Relaxed structures: Si0.625Ge0.3125Sn0.0625/Si0.71875Ge0.28125 on Si0.75Ge0.25(001)

Each layer is strained to the substrate's lattice, and an alloy is one quasirandom cell.

A superlattice of the two layers (Ge25Si68Sn3), relaxed in r2SCAN:
96
Lattice="7.7584 0 0 0 7.7584 0 0 0 33.3164" pbc="T T T"
Si 0.029 3.889 0.681
Si 3.849 3.89 0.684
Ge 0.005 7.74 0.685
Si 3.871 7.738 0.689
Ge 5.822 3.989 2.014
Si 5.792 7.645 2.014
Ge 1.935 3.87 2.141
Ge 1.965 0.004 2.151
Sn 5.81 1.909 3.515
Si 1.933 5.818 3.543
Si 5.82 5.848 3.491
Si 1.946 1.936 3.568
Si 3.889 5.822 4.86
Si 7.744 5.851 4.888
Si 0.105 1.905 4.989
Si 3.772 1.935 5.012
Si 3.888 3.922 6.259
Ge 7.744 3.893 6.303
Si 0.014 7.74 6.328
Si 3.862 7.711 6.282
Si 5.792 0.006 7.645
Ge 1.991 3.939 7.693
Si 5.764 3.87 7.663
Si 1.962 7.699 7.669
Ge 2.059 1.902 9.033
Si 5.69 1.934 8.996
Ge 5.809 5.82 9.065
Si 1.954 5.853 9.092
Si 3.913 1.925 10.527
Sn 7.719 1.952 10.507
Ge 0.043 5.806 10.485
Ge 3.843 5.832 10.515
Si 3.895 0.004 11.925
Si 3.866 3.873 11.884
Si 0.026 3.989 11.984
Ge 7.751 7.652 12.03
Ge 5.802 4.017 13.271
Si 5.77 7.628 13.319
Ge 1.966 3.894 13.374
Ge 1.997 7.754 13.413
Sn 5.825 1.932 14.768
Si 1.946 1.954 14.797
Si 1.972 5.814 14.812
Si 5.786 5.835 14.798
Si 0.002 5.827 16.138
Si 0.121 1.94 16.247
Si 3.77 1.973 16.238
Si 3.879 5.796 16.182
Si 0.02 3.903 17.537
Si 3.861 3.895 17.572
Si 0.03 7.742 17.554
Ge 3.853 7.753 17.576
Si 5.85 0.03 18.903
Si 1.931 3.91 18.923
Si 5.829 3.856 18.881
Si 1.91 7.737 18.976
Si 5.83 1.949 20.274
Si 1.93 1.963 20.269
Si 1.932 5.803 20.314
Ge 5.829 5.817 20.27
Si 0.006 1.971 21.635
Si 3.874 1.968 21.617
Si 3.861 5.794 21.646
Si 0.02 5.792 21.668
Ge 0.037 0.008 23.02
Ge 3.842 0.003 23.004
Si 3.895 3.88 23.004
Si 7.744 3.875 23.019
Ge 1.942 3.881 24.409
Si 5.818 3.882 24.363
Ge 5.813 7.756 24.413
Si 1.945 -0.001 24.458
Si 1.961 1.927 25.796
Ge 5.795 1.98 25.794
Si 1.937 5.831 25.821
Ge 5.822 5.777 25.821
Ge 0.027 1.945 27.198
Si 3.852 1.967 27.173
Si 0.025 5.811 27.21
Si 3.853 5.789 27.185
Ge 3.877 0.006 28.549
Si 0.015 3.895 28.582
Si 3.861 3.871 28.55
Si 0.001 7.74 28.573
Si 1.919 0.006 29.936
Si 5.838 0.017 29.931
Si 1.947 3.869 29.93
Si 5.808 3.857 29.893
Si 1.94 1.938 31.299
Si 5.817 1.948 31.286
Si 1.945 5.815 31.254
Ge 5.811 5.805 31.296
Si 7.755 1.963 32.642
Si 0.051 5.787 32.626
Si 3.88 1.935 32.662
Si 3.824 5.815 32.651
